Relaxed structures: P63/mmc Ti(10-10) on Pnma Rb2ZnCl4(011)

10 cells of Ti(10-10) on 1 of Rb2ZnCl4(011), with [0001] along [100]; the film is strained by −0.6% and −1.3% in the plane and +1.3% along its normal. The learned potential PET-MAD placed the film on the substrate, for up to three pairs of terminations. DFT then relaxed up to 6 Å on each side of the interface, with the rest of the substrate held and the rest of the film rigid, and the same atoms of each slab alone.

The interface (Cl48Rb24Ti100Zn12), relaxed in r2SCAN+rVV10:
184
Lattice="9.216 0 0 0 14.4565 0 0 0 46.08" pbc="T T F"
Cl 3.203 3.86 7.046
Cl 1.414 11.081 7.048
Zn 2.159 4.063 8.976
Zn 2.45 11.292 8.979
Rb 5.686 4.048 9.179
Cl 9.12 4.202 9.218
Rb 8.141 11.274 9.174
Cl 4.707 11.435 9.214
Cl 3.104 5.825 10.117
Cl 1.501 13.055 10.115
Cl 2.985 2.35 10.338
Cl 1.623 9.58 10.341
Rb 9.21 1.365 10.839
Rb 4.614 8.591 10.831
Rb 0.281 6.78 11.478
Rb 4.329 14.007 11.47
Cl 6.307 2.265 11.99
Cl 7.516 9.495 11.984
Cl 6.38 5.883 12.066
Cl 7.442 13.109 12.064
Zn 7.163 4.034 13.137
Zn 6.663 11.26 13.136
Cl 1.626 0.117 13.241
Rb 3.462 3.997 13.186
Cl 2.986 7.349 13.242
Rb 1.147 11.227 13.183
Cl 0.184 3.908 13.287
Cl 4.427 11.132 13.285
Cl 4.784 0.333 15.221
Cl 6.257 4.048 15.207
Cl 9.04 7.561 15.221
Cl 7.567 11.277 15.207
Zn 2.543 0.22 15.284
Rb 8.057 0.277 15.252
Zn 2.065 7.449 15.284
Rb 5.767 7.505 15.252
Cl 2.929 5.618 16.317
Cl 1.679 12.847 16.317
Cl 1.649 1.974 16.377
Cl 2.959 9.202 16.377
Rb 9.06 4.674 16.849
Rb 4.764 11.902 16.849
Rb 4.452 3.055 17.762
Rb 0.156 10.284 17.762
Cl 6.257 5.755 18.234
Cl 7.567 12.984 18.234
Cl 7.537 2.111 18.294
Cl 6.287 9.339 18.294
Zn 6.673 0.281 19.327
Zn 7.151 7.509 19.327
Rb 1.159 0.224 19.359
Cl 4.432 0.169 19.39
Cl 1.649 3.681 19.404
Cl 0.176 7.397 19.39
Rb 3.449 7.453 19.359
Cl 2.959 10.909 19.404
Rb 8.172 3.888 21.203
Cl 8.97 10.925 21.211
Rb 5.736 11.038 21.191
Cl 4.908 3.516 21.28
Cl 7.519 0.406 21.432
Zn 2.653 3.735 21.416
Cl 6.27 7.644 21.419
Zn 1.978 10.903 21.442
Cl 2.188 5.772 22.245
Cl 1.704 2.029 22.536
Cl 2.842 9.099 22.471
Cl 2.631 12.758 22.575
Rb 4.66 0.708 23.023
Rb 8.864 8.26 23.397
Rb 5.114 5.793 23.76
Rb 8.884 13.623 24.045
Cl 8.062 5.004 24.152
Cl 6.616 11.28 24.238
Rb 2.019 4.375 25.154
Rb 3.398 10.715 25.203
Cl 0.57 1.837 26.008
Cl 4.413 1.793 25.98
Cl 0.993 7.405 26.201
Cl 4.359 7.582 26.214
Cl 1.529 13.08 26.441
Zn 7.321 4.581 26.608
Zn 7.212 10.692 26.644
Cl 7.212 0.168 27.029
Ti 0.536 0.312 28.009
Ti 4.799 0.279 27.973
Ti 4.887 3.243 28.021
Ti 5.113 5.943 28.033
Ti 0.21 8.978 28.024
Ti 0.326 3.193 28.107
Ti 0.193 5.945 28.115
Ti 2.665 7.468 28.131
Ti 5.132 8.997 28.136
Ti 0.416 11.636 28.108
Ti 5.005 11.703 28.26
Ti 2.689 13.198 28.892
Ti 7.265 1.686 29.017
Ti 2.67 4.817 29.044
Ti 7.283 13.189 29.024
Ti 2.663 1.75 29.136
Ti 7.247 4.49 29.084
Ti 2.68 10.07 29.075
Ti 7.304 10.371 29.089
Ti 7.273 7.441 29.2
Ti 4.699 7.438 30.29
Ti 0.633 7.478 30.281
Ti 0.333 1.684 30.499
Ti 5.003 1.705 30.476
Ti 0.38 13.238 30.467
Ti 4.976 13.297 30.503
Ti 0.338 4.566 30.578
Ti 4.981 4.56 30.559
Ti 0.351 10.322 30.583
Ti 5.016 10.337 30.639
Ti 2.694 11.809 31.434
Ti 2.68 0.248 31.476
Ti 7.299 0.217 31.544
Ti 2.668 3.116 31.512
Ti 2.668 5.976 31.543
Ti 7.286 6.067 31.523
Ti 7.277 8.828 31.545
Ti 7.287 11.827 31.54
Ti 7.281 3.109 31.563
Ti 2.68 8.941 31.559
Ti 0.372 0.228 33.151
Ti 4.98 0.228 33.151
Ti 0.372 3.119 33.151
Ti 4.98 3.119 33.151
Ti 0.372 6.011 33.151
Ti 4.98 6.011 33.151
Ti 0.372 8.902 33.151
Ti 4.98 8.902 33.151
Ti 0.372 11.793 33.151
Ti 4.98 11.793 33.151
Ti 2.678 1.681 34.064
Ti 7.286 1.681 34.064
Ti 2.678 4.572 34.064
Ti 7.286 4.572 34.064
Ti 2.678 7.463 34.064
Ti 7.286 7.463 34.064
Ti 2.678 10.354 34.064
Ti 7.286 10.354 34.064
Ti 2.678 13.246 34.064
Ti 7.286 13.246 34.064
Ti 0.367 1.67 35.702
Ti 4.975 1.67 35.702
Ti 0.367 4.562 35.702
Ti 4.975 4.562 35.702
Ti 0.367 7.453 35.702
Ti 4.975 7.453 35.702
Ti 0.367 10.344 35.702
Ti 4.975 10.344 35.702
Ti 0.367 13.236 35.702
Ti 4.975 13.236 35.702
Ti 2.672 0.231 36.609
Ti 7.28 0.231 36.609
Ti 2.672 3.122 36.609
Ti 7.28 3.122 36.609
Ti 2.672 6.013 36.609
Ti 7.28 6.013 36.609
Ti 2.672 8.904 36.609
Ti 7.28 8.904 36.609
Ti 2.672 11.796 36.609
Ti 7.28 11.796 36.609
Ti 0.37 0.21 38.164
Ti 4.978 0.21 38.164
Ti 0.37 3.101 38.164
Ti 4.978 3.101 38.164
Ti 0.37 5.993 38.164
Ti 4.978 5.993 38.164
Ti 0.37 8.884 38.164
Ti 4.978 8.884 38.164
Ti 0.37 11.775 38.164
Ti 4.978 11.775 38.164
Ti 2.672 1.666 39.036
Ti 7.28 1.666 39.036
Ti 2.672 4.558 39.036
Ti 7.28 4.558 39.036
Ti 2.672 7.449 39.036
Ti 7.28 7.449 39.036
Ti 2.672 10.34 39.036
Ti 7.28 10.34 39.036
Ti 2.672 13.231 39.036
Ti 7.28 13.231 39.036

The strained slab of P63/mmc Ti(10-10) alone (Ti100), relaxed in r2SCAN+rVV10:
100
Lattice="9.216 0 0 0 14.4565 0 0 0 24" pbc="T T F"
Ti 0.35 0.195 6.519
Ti 4.958 0.193 6.52
Ti 0.349 3.085 6.519
Ti 4.958 3.087 6.52
Ti 0.35 5.977 6.519
Ti 4.957 5.977 6.519
Ti 0.349 8.868 6.519
Ti 4.958 8.868 6.519
Ti 0.35 11.759 6.52
Ti 4.957 11.76 6.519
Ti 2.655 1.641 7.381
Ti 7.265 1.641 7.382
Ti 2.657 4.532 7.381
Ti 7.265 4.532 7.381
Ti 2.656 7.423 7.382
Ti 7.264 7.423 7.381
Ti 2.656 10.315 7.381
Ti 7.265 10.315 7.382
Ti 2.656 13.206 7.381
Ti 7.265 13.206 7.381
Ti 0.353 1.64 8.985
Ti 4.961 1.64 8.985
Ti 0.352 4.532 8.985
Ti 4.96 4.532 8.984
Ti 0.353 7.423 8.985
Ti 4.961 7.423 8.985
Ti 0.352 10.314 8.985
Ti 4.96 10.314 8.985
Ti 0.353 13.206 8.985
Ti 4.961 13.206 8.985
Ti 2.657 0.197 9.89
Ti 7.265 0.197 9.89
Ti 2.657 3.088 9.89
Ti 7.265 3.088 9.89
Ti 2.657 5.979 9.89
Ti 7.265 5.979 9.89
Ti 2.657 8.87 9.89
Ti 7.265 8.87 9.89
Ti 2.657 11.762 9.89
Ti 7.265 11.762 9.89
Ti 0.353 0.193 11.54
Ti 4.961 0.193 11.54
Ti 0.353 3.084 11.54
Ti 4.961 3.084 11.54
Ti 0.353 5.975 11.54
Ti 4.961 5.975 11.54
Ti 0.353 8.866 11.54
Ti 4.961 8.866 11.54
Ti 0.353 11.758 11.54
Ti 4.961 11.758 11.54
Ti 2.659 1.645 12.454
Ti 7.267 1.645 12.454
Ti 2.659 4.536 12.454
Ti 7.267 4.536 12.454
Ti 2.659 7.428 12.454
Ti 7.267 7.428 12.454
Ti 2.659 10.319 12.454
Ti 7.267 10.319 12.454
Ti 2.659 13.21 12.454
Ti 7.267 13.21 12.454
Ti 0.348 1.635 14.092
Ti 4.956 1.635 14.092
Ti 0.348 4.526 14.092
Ti 4.956 4.526 14.092
Ti 0.348 7.417 14.092
Ti 4.956 7.417 14.092
Ti 0.348 10.309 14.092
Ti 4.956 10.309 14.092
Ti 0.348 13.2 14.092
Ti 4.956 13.2 14.092
Ti 2.653 0.195 14.999
Ti 7.261 0.195 14.999
Ti 2.653 3.086 14.999
Ti 7.261 3.086 14.999
Ti 2.653 5.977 14.999
Ti 7.261 5.977 14.999
Ti 2.653 8.869 14.999
Ti 7.261 8.869 14.999
Ti 2.653 11.76 14.999
Ti 7.261 11.76 14.999
Ti 0.351 0.174 16.553
Ti 4.96 0.174 16.553
Ti 0.351 3.066 16.553
Ti 4.96 3.066 16.553
Ti 0.351 5.957 16.553
Ti 4.96 5.957 16.553
Ti 0.351 8.848 16.553
Ti 4.96 8.848 16.553
Ti 0.351 11.74 16.553
Ti 4.96 11.74 16.553
Ti 2.654 1.631 17.425
Ti 7.262 1.631 17.425
Ti 2.654 4.522 17.425
Ti 7.262 4.522 17.425
Ti 2.654 7.413 17.425
Ti 7.262 7.413 17.425
Ti 2.654 10.304 17.425
Ti 7.262 10.304 17.425
Ti 2.654 13.196 17.425
Ti 7.262 13.196 17.425

The interface (Cl48Rb24Ti100Zn12), relaxed in r2SCAN+rVV10:
184
Lattice="9.216 0 0 0 14.4565 0 0 0 43.2" pbc="T T F"
Cl 5.771 2.674 6.574
Cl 8.061 9.897 6.571
Rb 9.007 6.943 6.777
Rb 4.842 14.172 6.789
Cl 6.097 6.072 7.478
Cl 7.749 13.287 7.492
Cl 1.898 0.143 7.922
Cl 0.001 3.929 7.899
Zn 6.96 4.019 7.934
Cl 2.732 7.358 7.928
Cl 4.614 11.157 7.893
Zn 6.872 11.235 7.937
Rb 3.327 4.006 8.412
Rb 1.285 11.244 8.398
Zn 2.599 0.262 10.047
Zn 2.014 7.488 10.045
Cl 6.359 3.608 10.093
Cl 7.459 10.816 10.099
Cl 4.841 0.271 10.176
Rb 8.091 0.585 10.194
Cl 8.986 7.492 10.165
Rb 5.734 7.804 10.188
Cl 1.772 2.152 10.99
Cl 2.832 9.385 10.981
Cl 2.965 5.8 11.25
Cl 1.636 13.029 11.239
Rb 9.06 4.674 11.754
Rb 4.764 11.902 11.754
Rb 4.452 3.055 12.666
Rb 0.156 10.284 12.666
Cl 6.257 5.755 13.139
Cl 7.567 12.984 13.139
Cl 7.537 2.111 13.199
Cl 6.287 9.339 13.199
Zn 6.673 0.281 14.232
Zn 7.151 7.509 14.232
Rb 1.159 0.224 14.263
Cl 4.432 0.169 14.295
Cl 1.649 3.681 14.309
Cl 0.176 7.397 14.295
Rb 3.449 7.453 14.263
Cl 2.959 10.909 14.309
Cl 7.567 0.309 16.297
Cl 4.784 3.821 16.311
Rb 8.057 3.766 16.343
Cl 6.257 7.537 16.297
Rb 5.767 10.994 16.343
Cl 9.04 11.05 16.311
Zn 2.543 3.709 16.375
Zn 2.065 10.938 16.375
Cl 1.679 1.879 17.407
Cl 2.929 9.107 17.407
Cl 1.649 5.463 17.467
Cl 2.959 12.691 17.467
Rb 4.764 0.934 17.939
Rb 9.06 8.163 17.939
Rb 4.452 6.544 18.852
Rb 0.156 13.773 18.852
Cl 7.455 5.509 19.017
Cl 7.609 1.873 19.36
Cl 6.314 12.463 19.496
Cl 4.394 3.446 19.975
Cl 0.368 10.653 20.073
Zn 6.627 3.717 20.169
Rb 3.688 10.717 20.399
Cl 6.449 9.029 20.481
Rb 1.329 3.327 21.044
Zn 7.483 11.044 20.952
Cl 2.443 6.623 21.169
Cl 1.899 0.12 21.623
Rb 8.707 6.853 21.701
Rb 5.078 0.838 22.109
Cl 7.26 4.006 22.26
Rb 5.256 6.457 22.732
Cl 7.639 12.251 22.841
Rb 1.467 11.54 22.985
Cl 3.832 9.218 23.578
Cl 8.474 9.205 23.626
Cl 4.356 12.468 23.608
Cl 3.97 3.545 23.782
Cl 7.381 0.849 24.163
Cl 0.533 3.536 24.197
Zn 1.85 0.443 24.27
Zn 1.737 6.484 24.427
Ti 4.08 10.774 25.546
Ti 8.328 10.775 25.545
Ti 8.568 13.684 25.607
Ti 8.675 5.135 25.743
Ti 3.85 7.837 25.729
Ti 8.624 7.807 25.682
Ti 3.964 13.73 25.704
Ti 3.87 2.037 25.767
Ti 8.754 2.044 25.843
Ti 3.917 5.104 25.801
Ti 6.174 0.694 26.407
Ti 1.605 0.521 26.741
Ti 1.644 3.635 26.661
Ti 6.217 6.465 26.729
Ti 6.169 3.538 26.793
Ti 1.617 9.421 26.784
Ti 6.216 9.383 26.84
Ti 1.606 12.133 26.755
Ti 6.215 12.243 26.848
Ti 1.621 6.522 26.878
Ti 3.903 9.378 28.029
Ti 8.531 9.378 27.997
Ti 8.527 12.191 28.008
Ti 8.393 0.572 28.128
Ti 8.523 3.618 28.127
Ti 3.886 12.183 28.063
Ti 8.492 6.504 28.239
Ti 3.94 0.651 28.25
Ti 3.909 3.578 28.289
Ti 3.926 6.485 28.291
Ti 1.547 2.088 29.11
Ti 6.214 2.139 29.2
Ti 1.6 5.014 29.238
Ti 6.222 5.011 29.213
Ti 1.602 7.967 29.25
Ti 6.213 7.951 29.244
Ti 1.596 13.647 29.229
Ti 6.183 13.621 29.243
Ti 1.587 10.785 29.276
Ti 6.204 10.789 29.286
Ti 3.905 2.114 30.85
Ti 8.512 2.114 30.85
Ti 3.905 5.005 30.85
Ti 8.512 5.005 30.85
Ti 3.905 7.896 30.85
Ti 8.512 7.896 30.85
Ti 3.905 10.788 30.85
Ti 8.512 10.788 30.85
Ti 3.905 13.679 30.85
Ti 8.512 13.679 30.85
Ti 1.602 0.675 31.763
Ti 6.21 0.675 31.763
Ti 1.602 3.566 31.763
Ti 6.21 3.566 31.763
Ti 1.602 6.457 31.763
Ti 6.21 6.457 31.763
Ti 1.602 9.349 31.763
Ti 6.21 9.349 31.763
Ti 1.602 12.24 31.763
Ti 6.21 12.24 31.763
Ti 3.899 0.665 33.401
Ti 8.507 0.665 33.401
Ti 3.899 3.556 33.401
Ti 8.507 3.556 33.401
Ti 3.899 6.447 33.401
Ti 8.507 6.447 33.401
Ti 3.899 9.339 33.401
Ti 8.507 9.339 33.401
Ti 3.899 12.23 33.401
Ti 8.507 12.23 33.401
Ti 1.596 2.116 34.308
Ti 6.204 2.116 34.308
Ti 1.596 5.007 34.308
Ti 6.204 5.007 34.308
Ti 1.596 7.899 34.308
Ti 6.204 7.899 34.308
Ti 1.596 10.79 34.308
Ti 6.204 10.79 34.308
Ti 1.596 13.681 34.308
Ti 6.204 13.681 34.308
Ti 3.902 2.096 35.862
Ti 8.511 2.096 35.862
Ti 3.902 4.987 35.862
Ti 8.511 4.987 35.862
Ti 3.902 7.878 35.862
Ti 8.511 7.878 35.862
Ti 3.902 10.77 35.862
Ti 8.511 10.77 35.862
Ti 3.902 13.661 35.862
Ti 8.511 13.661 35.862
Ti 1.597 0.66 36.734
Ti 6.205 0.66 36.734
Ti 1.597 3.552 36.734
Ti 6.205 3.552 36.734
Ti 1.597 6.443 36.734
Ti 6.205 6.443 36.734
Ti 1.597 9.334 36.734
Ti 6.205 9.334 36.734
Ti 1.597 12.226 36.734
Ti 6.205 12.226 36.734
